Relaxed structures: amorphous SiO2/HfO2 with an oxide layer of 75% Ta and 25% W

Each slab has the added oxide between SiO2 below and HfO2 above. Learned potentials melted, quenched and relaxed it. DFT then relaxed only its middle, for up to 12 steps.

A slab (Hf24O117Si24Ta6W2), relaxed in r2SCAN:
173
Lattice="10.5 0 0 0 10.5 0 0 0 30" pbc="T T F"
O 7.487 4.775 5.163
O 4.785 4.361 5.272
O 6.222 2.207 5.435
O 2.153 3.563 5.632
O 9.976 4.324 5.597
O 9.567 6.902 5.628
Si 6.265 3.812 5.721
O 1.538 8.068 5.848
O 0.274 1.742 5.922
Si 8.825 5.439 5.926
O 9.984 9.557 6.017
O 6.051 10.086 5.995
O 8.296 1.01 6.089
Si 0.625 3.317 6.167
Si 3.409 4.463 6.155
O 2.889 5.972 6.177
O 4.306 8.141 6.252
Si 6.728 1.001 6.419
Si 10.488 8.053 6.366
Si 9.77 0.587 6.51
Si 2.859 7.511 6.617
Si 5.507 8.925 6.998
O 6.395 3.799 7.342
O 8.242 5.737 7.413
O 6.797 7.999 7.436
O 0.604 3.731 7.721
O 3.838 4.085 7.689
O 6.477 1.127 8.047
O 0.049 7.833 8.018
O 9.853 0.628 8.117
Si 7.15 6.618 8.23
O 2.609 7.785 8.201
O 4.895 9.647 8.317
Si 5.287 4.387 8.351
O 5.663 5.964 8.418
Si 1.27 8.153 9.026
Si 5.603 0.337 9.135
Si 1.029 3.63 9.293
Si 0.308 0.597 9.432
O 1.241 9.744 9.415
O 1.111 2.019 9.566
O 2.344 4.591 9.684
O 7.839 6.673 9.676
O 4.513 1.266 9.869
O 5.152 3.787 9.852
O 6.632 10.229 10.203
O 1.219 7.102 10.256
O 0.147 4.548 10.396
Si 1.456 5.558 10.7
O 9.887 0.501 10.756
Si 4.596 2.594 10.803
O 9.246 8.425 10.933
Si 8.099 7.279 11.128
O 3.168 2.675 11.639
O 6.712 7.987 11.601
Si 6.63 9.597 11.68
Si 9.412 9.828 11.736
O 5.702 2.451 11.969
O 2.116 5.729 12.188
O 8.546 6.279 12.302
O 7.973 10.146 12.396
O 2.84 0.165 12.481
O 5.323 9.994 12.48
O 3.402 8.09 12.555
Si 2.841 1.735 12.947
O 10.473 9.607 12.931
Si 3.881 9.558 13.031
O 7.19 4.231 13.156
Si 2.658 6.826 13.265
Si 7.989 5.548 13.651
O 1.505 1.909 13.839
Ta 6.072 2.819 13.804
O 7.571 1.678 13.97
O 4.135 1.944 13.954
O 1.403 7.426 14.114
O 3.72 6.197 14.312
O 9.222 5.162 14.602
O 6.989 6.505 14.55
Ta 0.337 8.883 14.605
O 4.052 9.676 14.648
O 5.503 4.158 15.058
O 9.707 0.658 15.186
O 9.43 8.048 15.456
O 1.471 10.045 15.464
Ta 5.094 5.946 15.591
O 7.446 9.713 15.647
W 7.978 1.07 15.721
W 0.985 1.576 15.736
O 5.92 1.572 15.681
Ta 4.251 0.698 15.773
O 0.375 3.209 15.924
O 2.753 1.842 16.182
O 8.379 2.75 16.299
O 5.708 7.65 16.296
Ta 7.594 7.864 16.285
Hf 9.363 4.634 16.468
O 7.707 5.727 16.983
O 4.257 5.55 17.142
O 0.318 5.754 17.176
O 4.305 0.047 17.431
O 0.487 1.04 17.418
O 7.848 0.712 17.582
O 8.099 7.929 18.038
O 9.306 4.615 18.959
Hf 0.848 5.668 19.041
O 2.457 6.904 19.011
O 2.411 4.361 19.055
O 5.94 4.447 19.077
Hf 7.452 5.861 19.06
O 5.756 6.951 19.059
O 2.487 1.635 19.168
O 5.858 1.629 19.189
O 2.369 9.64 19.151
O 5.953 9.668 19.217
Hf 0.809 0.453 19.318
Hf 4.128 5.72 19.257
O 9.342 10.157 19.347
Ta 7.427 0.422 19.372
Hf 4.128 0.464 19.469
O 0.31 7.299 20.216
O 7.914 2.009 20.425
O 0.404 2.073 20.466
Hf 2.408 3.087 20.59
Hf 5.892 3.151 20.584
Hf 9.38 3.437 20.641
O 7.769 7.248 20.605
Hf 5.844 8.246 20.636
Hf 2.338 8.264 20.566
Hf 9.329 8.578 20.644
O 4.161 1.992 20.926
O 4.087 7.177 20.862
O 4.15 4.484 21.003
O 0.638 4.574 21.024
O 7.61 4.53 21.058
O 0.67 9.709 21.108
O 4.12 9.688 21.074
O 7.565 9.794 21.109
O 2.375 3.355 22.729
O 5.877 3.352 22.727
O 9.372 3.354 22.726
O 2.379 8.605 22.733
O 5.873 8.603 22.727
O 9.374 8.603 22.73
O 2.375 0.633 22.925
O 5.873 0.632 22.926
O 9.374 0.63 22.923
O 2.376 5.883 22.924
O 5.875 5.881 22.921
O 9.375 5.882 22.924
Hf 0.624 4.77 23.211
Hf 4.125 4.769 23.21
Hf 7.624 4.769 23.21
Hf 0.624 10.02 23.214
Hf 4.124 10.018 23.215
Hf 7.622 10.019 23.212
Hf 2.374 2.106 24.314
Hf 5.874 2.106 24.314
Hf 9.373 2.107 24.311
Hf 2.377 7.354 24.316
Hf 5.875 7.355 24.312
Hf 9.375 7.355 24.315
O 0.624 0.961 24.738
O 4.122 0.959 24.74
O 7.625 0.96 24.736
O 0.621 3.402 24.685
O 4.126 3.401 24.685
O 7.624 3.403 24.688
O 0.626 6.209 24.738
O 4.126 6.208 24.736
O 7.625 6.21 24.736
O 0.624 8.651 24.689
O 4.128 8.65 24.691
O 7.622 8.652 24.686

A slab (Hf24O117Si24Ta6W2), relaxed in r2SCAN:
173
Lattice="10.5 0 0 0 10.5 0 0 0 30" pbc="T T F"
O 8.751 1.072 5.202
O 0.899 1.515 5.319
O 9.747 3.645 5.41
O 7.981 8.925 5.48
O 6.188 0.344 5.68
O 3.649 1.097 5.734
O 9.071 6.394 5.686
Si 9.928 2.061 5.79
Si 7.746 10.481 5.919
O 7.373 4.471 6.059
Si 8.949 4.845 6.191
Si 2.13 1.106 6.317
Si 8.864 7.868 6.361
O 10.311 8.581 6.44
Si 5.07 1.144 6.532
O 5.533 2.681 6.699
O 1.906 10.106 6.894
Si 6.373 3.944 7.209
O 9.815 1.931 7.419
O 8.029 0.079 7.525
O 2.064 2.247 7.451
O 5.334 5.141 7.55
Si 0.784 9.171 7.577
O 9.45 4.824 7.748
O 8.181 7.773 7.846
O 4.922 0.519 8.032
O 1.421 7.861 8.263
Si 9.256 0.728 8.358
O 7.304 3.575 8.503
O 10.433 10.126 8.589
O 3.167 4.187 8.699
Si 4.35 5.271 8.819
Si 2.384 2.801 8.914
O 3.718 6.763 8.898
Si 8.452 4.598 9.04
Si 8.008 7.575 9.428
Si 4.601 0.861 9.545
Si 2.296 7.278 9.528
O 7.774 5.977 9.571
O 1.034 3.079 9.702
O 8.774 1.134 9.818
O 3.327 1.819 9.752
O 6.829 8.558 10
O 5.965 1.523 10.081
O 5.141 4.78 10.178
O 9.182 3.934 10.296
O 1.635 6.031 10.336
O 9.298 7.975 10.349
O 4.22 10.072 10.389
O 2.505 8.329 10.756
Si 0.049 3.373 10.922
Si 9.06 1.107 11.41
Si 3.723 9.056 11.534
Si 6.419 8.868 11.567
Si 6.273 1.541 11.663
O 10.365 1.982 11.719
Si 4.766 4.269 11.677
O 3.145 4.35 11.803
Si 1.862 5.342 11.805
O 5.02 8.096 11.803
Si 9.181 8.524 11.883
O 9.349 10.132 11.945
O 0.576 4.402 12.024
O 7.796 1.887 12.077
O 6.219 10.433 12.063
O 5.29 2.764 12.15
O 7.657 8.238 12.422
O 5.362 5.342 12.711
O 10.297 7.857 12.769
O 3.42 9.677 12.994
O 1.889 6.349 13.053
Si 0.778 7.222 13.887
O 9.721 2.285 14.492
O 1.664 8.43 14.528
Hf 5.493 5.631 14.592
O 6.99 4.274 14.663
O 4.157 7.313 14.722
Ta 3.426 8.985 14.839
O 10.418 6.489 14.981
Ta 0.852 1.612 15.339
O 6.829 7.043 15.328
O 5.468 9.529 15.318
O 2.42 0.477 15.416
Ta 8.288 3.198 15.429
O 4.115 4.528 15.535
O 6.729 1.862 15.803
O 1.633 3.071 16.096
O 9.261 4.571 16.072
O 8.342 9.524 16.129
W 6.779 8.635 16.16
O 10.444 0.71 16.585
O 1.86 5.563 16.749
O 0.769 8.018 16.939
O 3.255 8.927 16.895
Hf 10.286 6.07 16.969
Ta 3.143 4.12 17.064
O 4.848 0.857 17.336
O 8.2 2.751 17.377
Hf 9.979 9.339 17.542
W 6.224 1.992 17.551
O 5.164 3.438 17.58
Hf 2.869 0.297 17.692
O 8.893 7.413 17.718
O 6.328 8.312 17.824
Hf 2.421 7.244 17.95
O 2.866 2.441 18.222
O 3.579 5.443 18.425
O 7.021 0.57 18.636
O 9.987 4.56 18.605
O 1.142 10.146 18.562
O 0.819 6.578 18.935
Ta 8.971 3.068 19.18
O 7.051 5.79 19.25
O 10.257 1.782 19.287
O 9.26 9.377 19.434
O 6.958 2.875 19.476
Hf 7.828 7.599 19.457
O 3.523 0.192 19.571
O 3.429 7.681 19.672
Hf 3.174 2.441 20.261
O 1.997 4.049 20.367
O 6.647 9.013 20.436
Hf 0.111 0.119 20.479
Ta 6.908 0.336 20.527
Hf 0.094 5.465 20.504
Hf 3.469 5.616 20.539
O 4.655 3.838 20.554
Hf 6.596 4.61 20.691
O 8.796 4.044 20.82
O 9.002 6.758 20.917
Hf 3.282 9.256 20.912
O 1.448 9.187 21.026
O 8.639 0.995 21.088
O 5.317 1.185 21.095
O 1.715 1.374 21.141
O 5.279 6.284 21.174
O 1.733 6.435 21.237
O 10.477 0.002 22.737
O 3.477 5.245 22.739
O 6.978 5.246 22.737
O 10.485 5.253 22.742
O 3.478 10.497 22.735
O 6.982 10.496 22.735
O 3.479 2.523 22.932
O 6.981 2.522 22.931
O 10.48 2.53 22.928
O 3.48 7.772 22.933
O 6.981 7.772 22.932
O 10.482 7.778 22.931
Hf 1.728 1.411 23.217
Hf 5.229 1.409 23.219
Hf 8.732 1.41 23.221
Hf 1.73 6.66 23.226
Hf 5.23 6.659 23.222
Hf 8.732 6.661 23.221
Hf 3.479 3.994 24.323
Hf 6.981 3.994 24.32
Hf 10.481 3.996 24.323
Hf 3.481 9.246 24.319
Hf 6.982 9.245 24.32
Hf 10.481 9.248 24.321
O 1.728 0.04 24.69
O 5.23 0.038 24.692
O 8.728 0.039 24.695
O 1.728 2.846 24.746
O 5.23 2.846 24.745
O 8.732 2.847 24.748
O 1.73 5.289 24.702
O 5.228 5.287 24.695
O 8.727 5.288 24.692
O 1.73 8.1 24.749
O 5.231 8.097 24.746
O 8.732 8.097 24.748

A slab (Hf24O117Si24Ta6W2), relaxed in r2SCAN:
173
Lattice="10.5 0 0 0 10.5 0 0 0 31" pbc="T T F"
O 8.5 3.417 5.376
O 6.526 1.433 5.894
Si 7.221 2.867 6.295
O 3.839 0.305 6.464
O 5.876 3.805 6.508
Si 9.366 3.855 6.765
Si 5.399 0.698 6.86
O 9.153 5.465 6.917
O 0.466 3.497 6.985
O 6.089 9.77 7.128
O 1.533 9.385 7.315
Si 2.679 0.043 7.611
O 8.234 2.994 7.647
O 3.312 3.668 7.608
O 7.688 7.738 7.706
O 1.906 1.447 7.843
Si 4.943 3.433 7.819
Si 1.785 3.06 7.91
Si 8.811 6.591 8.038
O 5.182 1.82 8.05
O 10.291 7.312 8.23
Si 6.584 8.789 8.295
Si 1.046 8.331 8.494
O 2.461 7.602 8.937
O 5.242 8.067 8.918
O 5.672 4.279 8.998
O 3.459 9.999 8.957
O 8.081 5.749 9.236
O 7.314 9.8 9.344
O 1.367 3.552 9.406
Si 3.756 8.474 9.489
O 0.505 9.265 9.708
Si 6.938 4.782 9.981
O 7.899 3.632 10.621
Si 7.536 9.649 10.942
Si 1.286 3.403 10.981
O 3.772 8.455 11.082
Si 0.018 8.87 11.197
O 6.239 5.429 11.329
O 8.913 8.91 11.265
O 10.333 2.812 11.398
O 0.35 7.303 11.447
O 2.508 2.488 11.524
O 7.561 0.617 11.615
O 1.44 4.908 11.559
O 6.385 8.698 11.56
Si 8.975 3.6 11.836
Si 4.935 8.414 12.202
O 9.462 5.102 12.309
Si 0.4 5.912 12.261
O 0.647 9.932 12.257
O 4.161 4.274 12.439
Si 5.313 5.401 12.692
Si 3.312 2.966 12.853
O 4.828 6.954 12.869
O 8.294 2.725 13.032
Si 7.937 1.143 13.108
O 4.655 9.629 13.227
O 4.23 1.756 13.441
O 9.176 0.315 13.726
O 1.005 6.312 13.711
Si 0.212 10.285 13.802
O 2.151 3.304 13.943
Si 5.051 0.484 13.998
O 6.619 0.848 14.008
O 5.849 5.021 14.174
O 1.154 0.94 14.48
O 0.37 8.812 14.492
Si 0.471 7.26 14.894
Si 1.6 2.373 15.15
O 9.508 6.607 15.231
O 4.643 0.086 15.545
O 7.744 8.525 15.88
O 0.368 3.141 15.961
O 3.383 5.26 16.018
Hf 5.404 4.854 16.1
O 2.84 2.298 16.192
O 6.651 3.229 16.207
O 1.302 7.086 16.263
O 9.879 10.386 16.272
O 6.752 6.113 16.663
Ta 8.469 6.754 16.77
O 3.505 8.232 16.769
O 7.229 0.699 16.916
W 8.451 9.803 16.987
W 4.136 9.855 17.153
Ta 2.733 6.383 17.337
O 2.691 0.146 17.848
Ta 6.743 2.365 17.811
Ta 10.401 3.511 17.775
O 9.171 5.283 17.905
O 5.008 1.238 17.995
O 8.746 2.645 17.988
O 5.036 3.656 18.029
O 4.59 6.101 18.015
O 8.902 8.092 17.981
Hf 3.292 2.432 18.104
O 1.467 5.014 18.114
O 5.358 9.332 18.339
O 1.223 2.354 18.429
O 8.832 10.377 18.72
O 2.657 6.768 19.441
O 6.943 3.894 19.64
Hf 5.225 5.22 19.656
O 6.921 1.341 19.849
O 6.9 6.428 19.778
O 0.395 9.081 19.845
O 3.396 1.421 19.932
O 10.374 3.967 19.904
O 3.235 4.09 19.879
O 10.411 6.417 20.015
O 3.381 9.415 20.048
Hf 8.633 5.406 20.121
Hf 5.139 0.025 20.196
Hf 1.629 0.1 20.218
Ta 1.53 5.384 20.199
O 10.275 1.072 20.303
O 6.947 9.397 20.361
Ta 8.501 0.216 20.483
O 4.884 6.739 21.167
Hf 6.804 2.806 21.435
Hf 6.7 7.752 21.414
Hf 3.305 7.982 21.408
Hf 10.446 7.995 21.396
Hf 10.393 2.669 21.509
Hf 3.407 2.762 21.479
O 8.57 6.943 21.551
O 1.682 1.641 21.712
O 5.157 1.552 21.654
O 1.675 6.745 21.707
O 8.5 1.687 21.821
O 5.173 4.123 21.765
O 1.587 4.173 21.844
O 8.569 4.205 21.82
O 5.054 9.249 21.913
O 8.945 9.486 21.897
O 1.653 9.402 21.951
O 3.383 2.992 23.559
O 6.88 2.996 23.562
O 10.386 3 23.558
O 3.385 8.244 23.55
O 6.884 8.247 23.555
O 10.384 8.249 23.559
O 6.886 0.275 23.748
O 10.386 0.276 23.745
O 3.384 5.518 23.747
O 6.886 5.522 23.749
O 3.386 0.271 23.753
O 10.383 5.526 23.756
Hf 1.631 4.407 24.041
Hf 5.134 4.403 24.04
Hf 8.635 4.41 24.043
Hf 1.635 9.658 24.037
Hf 5.136 9.657 24.037
Hf 8.636 9.659 24.037
Hf 3.385 1.741 25.143
Hf 6.886 1.741 25.143
Hf 10.386 1.743 25.139
Hf 3.386 6.991 25.134
Hf 6.886 6.994 25.138
Hf 10.385 6.996 25.144
O 1.631 3.035 25.515
O 5.13 3.036 25.519
O 8.637 3.034 25.513
O 1.637 8.286 25.51
O 5.134 8.286 25.509
O 8.634 8.288 25.511
O 1.634 0.592 25.566
O 5.138 0.594 25.564
O 8.636 0.593 25.565
O 1.637 5.845 25.567
O 5.135 5.845 25.561
O 8.633 5.846 25.572

A slab (Hf24O117Si24Ta6W2), relaxed in r2SCAN:
173
Lattice="10.5 0 0 0 10.5 0 0 0 30" pbc="T T F"
O 1.021 2.878 5.303
O 8.848 3.365 5.282
O 9.662 0.844 5.433
O 8.934 8.699 5.43
O 3.728 3.622 5.468
O 1.872 5.429 5.489
O 8.555 5.945 5.512
O 5.6 1.878 5.771
Si 10.038 2.383 5.822
O 6.349 4.383 5.764
Si 2.183 3.877 5.898
Si 7.954 4.515 6.029
O 3.03 7.819 6.117
Si 5.149 3.364 6.216
Si 9.135 7.288 6.231
Si 8.817 10.15 6.165
O 4.617 9.996 6.285
O 7.244 10.468 6.282
Si 1.817 6.752 6.445
O 0.26 7.228 6.409
Si 5.798 0.552 6.661
Si 4.233 8.568 6.952
O 5.679 7.827 7.147
O 10.024 2.492 7.45
O 2.139 3.711 7.519
O 8.171 4.303 7.644
O 8.223 7.359 7.59
O 9.385 9.998 7.666
O 4.959 3.397 7.844
O 2.187 6.271 7.956
O 5.723 0.973 8.243
Si 6.803 7.678 8.316
Si 9.48 3.697 8.392
O 0.044 4.913 8.495
O 3.749 8.803 8.466
O 1.15 9.013 8.463
Si 1.66 4.864 8.551
O 3.214 1.555 8.764
Si 4.767 2.133 8.788
Si 10.202 9.527 8.947
O 6.261 6.491 9.25
O 7.038 8.95 9.317
Si 2.466 8.753 9.443
O 8.865 3.242 9.819
O 9.499 8.374 9.835
O 10.453 0.301 10.004
O 2.392 4.519 9.954
Si 2.459 1.109 10.084
O 5.114 2.545 10.255
O 2.579 10.1 10.394
O 2.422 7.637 10.584
Si 8.064 8.665 10.58
Si 6.128 6.58 10.873
O 2.142 2.183 11.143
O 6.122 5.037 11.265
Si 8.47 3.16 11.416
Si 2.505 3.812 11.436
O 4.816 7.304 11.393
O 7.452 7.408 11.38
Si 9.745 0.364 11.538
Si 5.531 3.565 11.452
O 8.384 9.971 11.468
O 9.327 1.865 11.894
O 6.93 2.83 11.87
O 4.018 3.776 12.048
Si 3.317 7.526 12.006
O 9.105 4.389 12.227
O 1.256 4.226 12.284
O 0.327 10.431 12.632
O 2.761 6.271 12.839
O 3.339 8.861 12.899
Ta 10.382 3.858 13.625
O 0.781 2.224 13.923
Si 0.599 0.614 14.119
O 8.855 3.217 14.618
O 1.962 0.08 14.738
O 0.605 5.142 14.736
Ta 2.328 6.084 14.786
O 3.51 4.416 14.873
O 4.103 7.23 14.911
O 1.642 7.79 14.879
Ta 3.204 9.162 14.862
O 7.029 0.902 14.991
O 9.825 0.351 15.052
O 9.076 7.968 15.354
O 4.69 10.162 15.354
Ta 8.535 1.665 15.634
O 6.293 7.817 16.213
O 5.09 2.436 16.478
Ta 4.097 3.968 16.607
Hf 5.847 0.604 16.765
O 2.475 2.714 16.808
O 5.372 5.411 16.78
O 2.798 5.903 16.772
Ta 4.639 7.156 16.759
W 8.144 7.847 16.764
O 3.191 8.679 16.798
O 10.254 2.279 16.954
O 8.101 6.069 17.118
O 7.537 9.688 17.131
O 7.596 2.056 17.178
W 1.175 2.379 17.958
O 1.452 0.567 18.345
O 4.19 0.111 18.352
O 9.229 8.132 18.409
O 1.097 4.234 18.515
O 3.772 4.239 18.59
O 4.071 7.351 18.683
O 1.442 7.584 18.714
O 6.463 0.674 18.844
O 6.415 3.963 18.831
Hf 2.615 9.336 18.778
O 8.923 4.037 18.883
O 6.76 7.603 18.905
O 9.019 0.628 18.996
Hf 2.421 5.825 19.026
Hf 7.553 5.607 19.065
Hf 7.687 2.358 19.244
Hf 7.691 9.509 19.237
O 0.848 2.351 19.936
Hf 10.419 7.675 20.15
Hf 4.947 0.627 20.27
Hf 4.95 3.965 20.295
Hf 10.3 4.166 20.283
O 1.034 9.416 20.3
Hf 10.412 0.569 20.352
Hf 5.234 7.576 20.368
O 0.934 5.865 20.465
O 6.131 5.761 20.557
O 8.924 5.971 20.589
O 3.653 9.298 20.606
O 6.201 9.398 20.629
O 3.706 2.277 20.725
O 6.215 2.3 20.661
O 3.605 5.801 20.725
O 9.014 2.387 20.835
O 9.022 9.261 20.778
O 4.83 0.588 22.411
O 10.078 0.585 22.392
O 4.828 4.087 22.411
O 10.078 4.08 22.396
O 4.831 7.582 22.41
O 10.078 7.586 22.394
O 2.302 0.584 22.599
O 7.549 0.582 22.595
O 2.304 4.081 22.601
O 7.549 4.083 22.589
O 2.305 7.586 22.6
O 7.55 7.581 22.586
Hf 3.42 2.332 22.897
Hf 8.667 2.333 22.874
Hf 3.421 5.834 22.894
Hf 8.669 5.832 22.873
Hf 3.419 9.335 22.893
Hf 8.667 9.332 22.873
Hf 0.826 0.582 23.982
Hf 6.085 0.581 23.993
Hf 0.83 4.08 23.984
Hf 6.086 4.082 23.99
Hf 0.83 7.583 23.981
Hf 6.087 7.58 23.988
O 10.035 2.332 24.349
O 10.037 5.833 24.348
O 10.034 9.338 24.347
O 1.977 2.33 24.418
O 4.791 2.336 24.37
O 7.234 2.333 24.407
O 1.976 5.832 24.41
O 4.79 5.834 24.37
O 7.234 5.832 24.404
O 1.975 9.333 24.414
O 4.79 9.335 24.365
O 7.233 9.326 24.407

A slab (Hf24O117Si24Ta6W2), relaxed in r2SCAN:
173
Lattice="10.5 0 0 0 10.5 0 0 0 30" pbc="T T F"
O 0.058 4.29 5.173
O 0.013 8.662 5.165
O 8.322 10.027 5.244
O 9.067 2.102 5.282
O 1.52 6.485 5.416
O 8.272 7.332 5.439
O 2.605 4.09 5.538
O 2.578 8.879 5.505
O 6.614 1.457 5.563
O 8.034 4.657 5.636
Si 9.26 3.594 5.842
Si 9.034 8.709 5.815
Si 8.101 0.973 5.918
Si 1.323 4.971 5.913
Si 1.286 8.006 5.894
O 4.821 10.1 5.928
O 4.25 2.17 6.022
O 4.728 7.453 6.059
Si 5.319 1.043 6.418
O 4.949 4.838 6.361
Si 8.076 6.075 6.442
Si 3.943 8.838 6.355
Si 3.852 3.66 6.451
Si 5.199 6.271 7.065
O 6.773 6.34 7.326
O 9.126 8.83 7.439
O 8.233 0.871 7.541
O 9.481 3.463 7.459
O 1.112 4.947 7.541
O 9.29 6.03 7.524
O 1.049 8.034 7.506
O 3.565 8.89 7.934
O 5.707 0.946 8.009
O 3.523 3.583 8.011
Si 10.117 4.784 8.163
Si 10.39 8.672 8.442
O 4.507 6.543 8.513
Si 7.152 0.854 8.76
O 1.491 1.993 8.788
O 0.458 10.081 8.969
Si 4.041 7.939 9.159
Si 2.819 2.88 9.279
O 7.244 9.956 9.51
O 10.366 5.045 9.706
Si 0.951 0.834 9.83
O 9.726 7.955 9.762
O 7.537 1.944 9.851
O 5.425 8.185 9.912
O 3.967 1.99 10.034
O 2.867 8.059 10.282
O 2.273 3.896 10.423
O 10.148 1.467 10.611
Si 6.295 9.294 10.626
O 2.209 0.364 10.8
Si 8.698 2.131 10.97
O 8.684 3.741 10.997
O 5.128 10.356 11.126
Si 3.779 0.844 11.178
Si 9.716 4.921 11.156
Si 8.988 7.896 11.215
O 7.477 8.494 11.456
O 9.012 6.296 11.635
O 2.264 6.103 11.762
Si 2.833 7.578 11.823
Si 2.085 4.515 11.903
O 0.399 4.501 12.259
O 9.956 8.662 12.26
O 8.21 1.642 12.421
O 4.222 7.712 12.626
O 3.738 1.292 12.712
O 2.964 3.887 13.041
O 1.946 8.401 13.001
O 5.807 2.791 13.422
O 8.634 3.906 13.575
Si 0.358 8.309 13.555
O 6.609 6.032 13.666
O 0.259 6.731 13.928
W 7.413 2.47 14.014
Ta 3.832 2.458 14.278
Ta 9.879 5.089 14.332
Ta 3.688 7.901 14.514
O 7.964 8.436 14.579
O 7.374 0.78 14.666
O 2.023 2.205 14.791
O 0.028 9.251 14.787
W 7.05 6.958 15.024
O 5.42 7.973 15.155
O 3.028 6.403 15.322
O 8.653 5.945 15.431
O 4.386 1.15 15.541
O 4.366 3.897 15.482
O 3.03 9.247 15.532
Hf 8.814 10.139 15.495
O 9.868 1.368 15.581
O 7.284 3.319 15.637
O 0.217 4.069 15.551
Ta 0.846 2.26 16.251
Hf 3.441 5.06 16.8
O 6.547 6.357 16.796
O 1.996 0.868 17.002
Hf 3.802 10.39 17.031
O 7.922 9.985 17.193
O 2.028 3.783 17.268
Hf 6.715 4.153 17.4
O 5.527 9.363 17.679
O 0.153 2.163 18.148
O 4.87 4.649 18.145
O 7.023 2.321 18.25
O 2.904 6.378 18.407
O 4.715 1.082 18.503
O 8.174 4.68 18.503
Hf 6.618 7.745 18.462
Ta 6.665 0.333 18.621
O 0.125 9.031 18.577
O 2.591 9.324 18.639
Hf 1.156 0.347 18.884
O 0.474 5.92 18.978
Hf 1.194 3.76 19.126
O 8.467 7.403 19.196
Ta 1.493 7.599 19.28
O 8.627 0.668 19.364
O 2.33 1.967 19.675
O 5.541 6.847 19.698
O 7.071 9.303 19.716
Hf 8.348 2.7 19.854
O 9.984 3.813 20.103
Hf 4.076 5.598 20.126
Hf 9.187 9.279 20.134
Hf 9.179 5.821 20.239
Hf 4.28 1.814 20.407
O 6.2 1.053 20.463
O 4.809 3.759 20.63
O 2.276 4.506 20.618
O 0.468 0.048 20.689
O 0.085 7.742 20.741
O 2.557 7.218 20.842
O 7.568 4.391 20.875
O 3.571 0.348 21.684
O 8.27 1.878 21.695
O 0.405 2.31 21.979
O 10.492 5.561 21.982
O 8.275 6.654 22.052
O 8.447 9.485 22.108
O 4.858 5.868 22.168
O 5.763 9.242 22.25
Hf 1.652 0.692 22.449
Hf 1.366 4.037 22.414
Hf 6.35 4.35 22.435
Hf 6.792 0.588 22.517
O 5.655 2.428 22.59
Hf 1.258 7.299 22.671
O 0.8 9.268 22.786
O 2.679 2.588 22.941
Hf 6.93 7.772 23.197
Hf 9.35 2.273 23.36
O 2.294 5.494 23.42
O 7.983 3.768 23.481
Hf 9.138 5.581 23.577
Hf 4.138 9.408 23.652
Hf 9.522 9.552 23.818
O 6.86 5.844 23.883
O 2.841 7.822 23.878
O 8.172 0.73 24.025
O 0.17 0.824 23.97
Hf 4.265 2.179 24.023
O 10.446 3.962 24.002
Hf 4.148 6.081 23.983
O 5.456 0.489 24.143
O 10.221 7.241 24.063
O 2.943 0.47 24.182
O 5.226 7.794 24.416
O 4.595 4.129 24.497
O 7.989 8.53 24.59
